Relaxed surfaces of GeHfO4 (I41/a)

Miller indices refer to the conventional cell with roughly a = 4.9 Å, c = 10.5 Å. A slab's termination, or an adsorbate's site, needn't be the most stable one. Unless it was free, the lattice is the bulk crystal's, which may come from another functional.

A (001) slab with H2O added as an adsorbate (8 Ge, 2 H, 8 Hf and 33 O atoms), relaxed in r2SCAN with the first 16 atoms held:
51
Lattice="4.8542 4.8542 0 -4.8542 4.8542 0 0 0 24.6102" pbc="T T F"
O -1.388 2.404 6.223
O -3.486 4.889 6.222
O 1.366 4.887 6.222
O -1.387 7.26 6.222
Ge -2.437 3.648 6.934
Ge 2.417 3.647 6.934
Hf -0.009 1.221 7.188
Hf -0.009 6.075 7.188
O 1.179 2.76 7.886
O -1.196 4.533 7.884
O 3.658 4.534 7.883
O 1.179 7.615 7.885
O -1.101 2.061 8.922
O -3.769 5.231 8.924
O 1.086 5.231 8.924
O -1.101 6.915 8.923
Hf 0.003 3.636 9.747
Ge -2.433 6.068 9.729
Ge 2.422 6.069 9.727
Hf -0.011 8.51 9.729
O 1.592 2.525 10.588
O 3.255 4.749 10.566
O -1.576 4.773 10.588
O 1.577 7.386 10.568
O -0.833 2.526 11.543
O 0.844 4.745 11.536
O -4.008 4.788 11.483
O -0.84 7.392 11.574
Ge 0.023 1.215 12.391
Hf -2.464 3.647 12.356
Hf 2.439 3.652 12.397
Ge 0.009 6.067 12.367
O 1.339 2.063 13.243
O -1.284 5.214 13.231
O 3.538 5.223 13.173
O 1.348 6.882 13.16
O -3.611 4.5 14.068
O -1.25 2.78 14.189
O 1.297 4.479 14.197
O -1.196 7.625 14.478
Hf 2.414 6.089 14.899
Ge -0.046 3.739 15.04
Hf -2.38 5.992 14.951
Ge 0.137 8.636 15.35
O -0.92 4.927 15.922
O 3.761 5.011 15.891
O 1.139 7.243 15.922
O 0.934 2.526 15.972
H 0.451 1.88 16.523
O -3.481 4.973 16.534
H -2.877 4.392 17.01

A (001) slab with H2O added as an adsorbate (8 Ge, 2 H, 8 Hf and 33 O atoms), relaxed in r2SCAN with the first 16 atoms held:
51
Lattice="4.8542 4.8542 0 -4.8542 4.8542 0 0 0 24.6102" pbc="T T F"
O -1.388 2.404 6.223
O -3.486 4.889 6.222
O 1.366 4.887 6.222
O -1.387 7.26 6.222
Ge -2.437 3.648 6.934
Ge 2.417 3.647 6.934
Hf -0.009 1.221 7.188
Hf -0.009 6.075 7.188
O 1.179 2.76 7.886
O -1.196 4.533 7.884
O 3.658 4.534 7.883
O 1.179 7.615 7.885
O -1.101 2.061 8.922
O -3.769 5.231 8.924
O 1.086 5.231 8.924
O -1.101 6.915 8.923
Hf -0.005 3.645 9.737
Ge -2.434 6.071 9.725
Ge 2.421 6.071 9.728
Hf -0.007 8.5 9.739
O 1.582 2.526 10.58
O -1.59 4.762 10.574
O 3.258 4.758 10.575
O 1.581 7.385 10.574
O -0.844 2.527 11.533
O -4.016 4.765 11.519
O 0.833 4.761 11.532
O -0.843 7.387 11.55
Ge 0.008 1.22 12.375
Hf 2.414 3.64 12.379
Hf -2.433 3.652 12.366
Ge -0.013 6.065 12.39
O 1.322 2.057 13.21
O -1.338 5.223 13.201
O 3.54 5.222 13.192
O 1.318 6.917 13.197
O -1.254 2.772 14.202
O -3.62 4.515 14.177
O 1.285 4.538 14.17
O -1.264 7.588 14.272
Hf 2.447 6.079 14.897
Hf -2.47 6.027 15.006
Ge 0.018 3.674 15.106
Ge 0.002 8.481 15.131
O 1.01 2.474 15.888
O -0.947 4.912 15.866
O 3.85 4.903 15.897
O 1.104 7.305 15.911
O -3.249 5.176 16.983
H -3.092 4.233 17.144
H -4.198 5.372 17.084

A (001) slab with NH3 added as an adsorbate (8 Ge, 3 H, 8 Hf, 1 N and 32 O atoms), relaxed in r2SCAN with the first 16 atoms held:
52
Lattice="4.8542 4.8542 0 -4.8542 4.8542 0 0 0 24.6102" pbc="T T F"
O -1.388 2.404 6.223
O -3.486 4.889 6.222
O 1.366 4.887 6.222
O -1.387 7.26 6.222
Ge -2.437 3.648 6.934
Ge 2.417 3.647 6.934
Hf -0.009 1.221 7.188
Hf -0.009 6.075 7.188
O 1.179 2.76 7.886
O -1.196 4.533 7.884
O 3.658 4.534 7.883
O 1.179 7.615 7.885
O -1.101 2.061 8.922
O -3.769 5.231 8.924
O 1.086 5.231 8.924
O -1.101 6.915 8.923
Hf -0.007 3.636 9.738
Ge -2.431 6.064 9.729
Ge 2.42 6.073 9.723
Hf -0.004 8.51 9.736
O 1.591 2.53 10.571
O 3.251 4.747 10.552
O -1.574 4.777 10.598
O 1.578 7.382 10.575
O -0.821 2.512 11.542
O 0.83 4.75 11.517
O -3.993 4.779 11.501
O -0.847 7.402 11.592
Hf 2.397 3.662 12.34
Ge 0.042 1.211 12.41
Hf -2.449 3.646 12.391
Ge 0.014 6.077 12.363
O 1.398 2.033 13.234
O 3.577 5.15 13.157
O 1.361 6.863 13.156
O -1.246 5.229 13.267
O -1.21 2.74 14.122
O 1.356 4.416 14.189
O -3.533 4.453 14.152
O -1.125 7.593 14.823
Hf 2.474 6.029 14.876
Ge -0.009 3.679 15.008
Hf -2.304 5.977 15.041
Ge 0.283 8.607 15.51
O 0.838 2.377 15.944
O -0.861 4.842 15.931
O 3.919 5.146 15.915
O 1.273 7.121 15.948
H 0.16 1.667 16.13
N -3.387 4.786 16.74
H -2.721 4.157 17.171
H -3.913 5.231 17.482

A (001) slab with NH3 added as an adsorbate (8 Ge, 3 H, 8 Hf, 1 N and 32 O atoms), relaxed in r2SCAN with the first 16 atoms held:
52
Lattice="4.8542 4.8542 0 -4.8542 4.8542 0 0 0 24.6102" pbc="T T F"
O -1.388 2.404 6.223
O -3.486 4.889 6.222
O 1.366 4.887 6.222
O -1.387 7.26 6.222
Ge -2.437 3.648 6.934
Ge 2.417 3.647 6.934
Hf -0.009 1.221 7.188
Hf -0.009 6.075 7.188
O 1.179 2.76 7.886
O -1.196 4.533 7.884
O 3.658 4.534 7.883
O 1.179 7.615 7.885
O -1.101 2.061 8.922
O -3.769 5.231 8.924
O 1.086 5.231 8.924
O -1.101 6.915 8.923
Hf -0.008 3.646 9.738
Ge -2.435 6.073 9.728
Ge 2.42 6.072 9.725
Hf -0.007 8.498 9.736
O 1.579 2.528 10.579
O -1.594 4.762 10.575
O 3.258 4.756 10.568
O 1.581 7.387 10.569
O -0.847 2.532 11.526
O -4.016 4.761 11.543
O 0.829 4.759 11.543
O -0.849 7.384 11.539
Ge -0.007 1.222 12.376
Hf -2.438 3.642 12.373
Hf 2.427 3.651 12.376
Ge -0.008 6.076 12.39
O 1.323 2.056 13.197
O -1.352 5.24 13.194
O 3.511 5.237 13.159
O 1.326 6.924 13.175
O -1.21 2.788 14.187
O 1.241 4.541 14.216
O -3.671 4.511 14.314
O -1.249 7.615 14.26
Hf -2.474 6.045 14.896
Hf 2.458 6.094 14.885
Ge 0.006 3.664 15.161
Ge -0.072 8.437 15.351
O 1.067 2.451 15.925
O -1.038 4.899 15.913
O 3.831 5.024 15.887
O 1.199 7.271 15.907
H 2.813 2.909 17.232
N -1.038 7.59 17.173
H -0.823 6.598 17.266
H -0.583 8.092 17.927

A (001) slab with NH3 added as an adsorbate (8 Ge, 3 H, 8 Hf, 1 N and 32 O atoms), relaxed in r2SCAN with the first 16 atoms held:
52
Lattice="4.8542 4.8542 0 -4.8542 4.8542 0 0 0 24.6102" pbc="T T F"
O -1.388 2.404 6.223
O -3.486 4.889 6.222
O 1.366 4.887 6.222
O -1.387 7.26 6.222
Ge -2.437 3.648 6.934
Ge 2.417 3.647 6.934
Hf -0.009 1.221 7.188
Hf -0.009 6.075 7.188
O 1.179 2.76 7.886
O -1.196 4.533 7.884
O 3.658 4.534 7.883
O 1.179 7.615 7.885
O -1.101 2.061 8.922
O -3.769 5.231 8.924
O 1.086 5.231 8.924
O -1.101 6.915 8.923
Hf -0.006 3.647 9.736
Ge -2.434 6.072 9.725
Ge 2.421 6.071 9.728
Hf -0.006 8.499 9.739
O 1.581 2.525 10.582
O -1.593 4.761 10.572
O 3.259 4.758 10.575
O 1.584 7.386 10.572
O -0.844 2.531 11.534
O -4.017 4.763 11.525
O 0.832 4.763 11.527
O -0.843 7.384 11.549
Ge 0.007 1.222 12.374
Hf 2.415 3.639 12.379
Hf -2.432 3.652 12.366
Ge -0.013 6.064 12.393
O 1.316 2.058 13.214
O -1.339 5.218 13.201
O 3.539 5.227 13.189
O 1.319 6.923 13.193
O 1.285 4.543 14.148
O -1.252 2.778 14.217
O -3.625 4.517 14.202
O -1.266 7.586 14.264
Hf 2.443 6.081 14.894
Hf -2.478 6.027 15.009
Ge 0.028 3.686 15.101
Ge -0.011 8.478 15.137
O 1.032 2.507 15.9
O -0.911 4.94 15.865
O 3.824 4.893 15.894
O 1.085 7.291 15.908
N -3.179 5.188 17.113
H -3.036 4.186 17.209
H -4.153 5.422 17.286
H -2.605 5.648 17.81

A (001) slab (8 Ge, 8 Hf and 32 O atoms), relaxed in r2SCAN with the first 16 atoms held:
48
Lattice="4.8542 4.8542 0 -4.8542 4.8542 0 0 0 24.6102" pbc="T T F"
O -1.388 2.404 6.223
O -3.486 4.889 6.222
O 1.366 4.887 6.222
O -1.387 7.26 6.222
Ge -2.437 3.648 6.934
Ge 2.417 3.647 6.934
Hf -0.009 1.221 7.188
Hf -0.009 6.075 7.188
O 1.179 2.76 7.886
O -1.196 4.533 7.884
O 3.658 4.534 7.883
O 1.179 7.615 7.885
O -1.101 2.061 8.922
O -3.769 5.231 8.924
O 1.086 5.231 8.924
O -1.101 6.915 8.923
Hf -0.007 3.646 9.737
Ge -2.434 6.072 9.726
Ge 2.42 6.073 9.726
Hf -0.007 8.5 9.738
O 1.582 2.531 10.573
O -1.596 4.76 10.573
O 3.259 4.76 10.573
O 1.582 7.386 10.573
O -0.844 2.532 11.537
O -4.022 4.761 11.536
O 0.832 4.76 11.537
O -0.844 7.385 11.537
Ge -0.005 1.22 12.385
Hf -2.434 3.646 12.374
Hf 2.421 3.646 12.374
Ge -0.005 6.073 12.385
O 1.331 2.058 13.187
O -1.337 5.228 13.187
O 3.518 5.228 13.187
O 1.331 6.912 13.187
O -1.24 2.755 14.225
O -3.615 4.526 14.223
O 1.239 4.527 14.224
O -1.241 7.609 14.225
Hf -2.428 6.069 14.922
Hf 2.426 6.069 14.923
Ge -0.001 3.641 15.175
Ge -0.001 8.495 15.175
O 1.049 2.399 15.888
O -1.05 4.883 15.888
O 3.805 4.883 15.887
O 1.049 7.254 15.888
